Relaxed structures: InAs/InP on InAs0.5P0.5(110)

Each layer is strained to the substrate's lattice, and an alloy is one quasirandom cell.

Bulk InAs, strained in its (110) plane (InAs), relaxed in r2SCAN+rVV10:
{"group": "Imm2", "cell": {"a": 4.233, "b": 4.358, "c": 5.986}, "sites": [["As", "2b", 0, 0.5, 0.2474], ["In", "2a", 0, 0, 0.0026]]}

A superlattice of the two layers (8 As, 16 In and 8 P atoms), relaxed in r2SCAN:
32
Lattice="4.2327 0 0 0 5.986 0 0 0 33.8877" pbc="T T T"
In 0 0.042 1.071
As 2.116 4.486 1.089
As 0 1.493 3.264
In 2.116 3.024 3.271
In 0 0.026 5.444
As 2.116 4.484 5.45
As 0 1.489 7.625
In 2.116 3.017 7.627
In 0 0.024 9.804
As 2.116 4.482 9.806
As 0 1.491 11.981
In 2.116 3.019 11.986
In 0 0.031 14.16
As 2.116 4.486 14.167
As 0 1.494 16.342
In 2.116 3.035 16.36
P 2.116 4.492 18.461
In 0 5.946 18.478
P 0 1.498 20.52
In 2.116 2.965 20.512
P 2.116 4.492 22.569
In 0 5.962 22.575
P 0 1.501 24.631
In 2.116 2.971 24.629
P 2.116 4.494 26.687
In 0 5.964 26.689
P 0 1.499 28.749
In 2.116 2.969 28.744
P 2.116 4.491 30.799
In 0 5.958 30.806
In 2.116 2.953 32.84
P 0 1.499 32.857
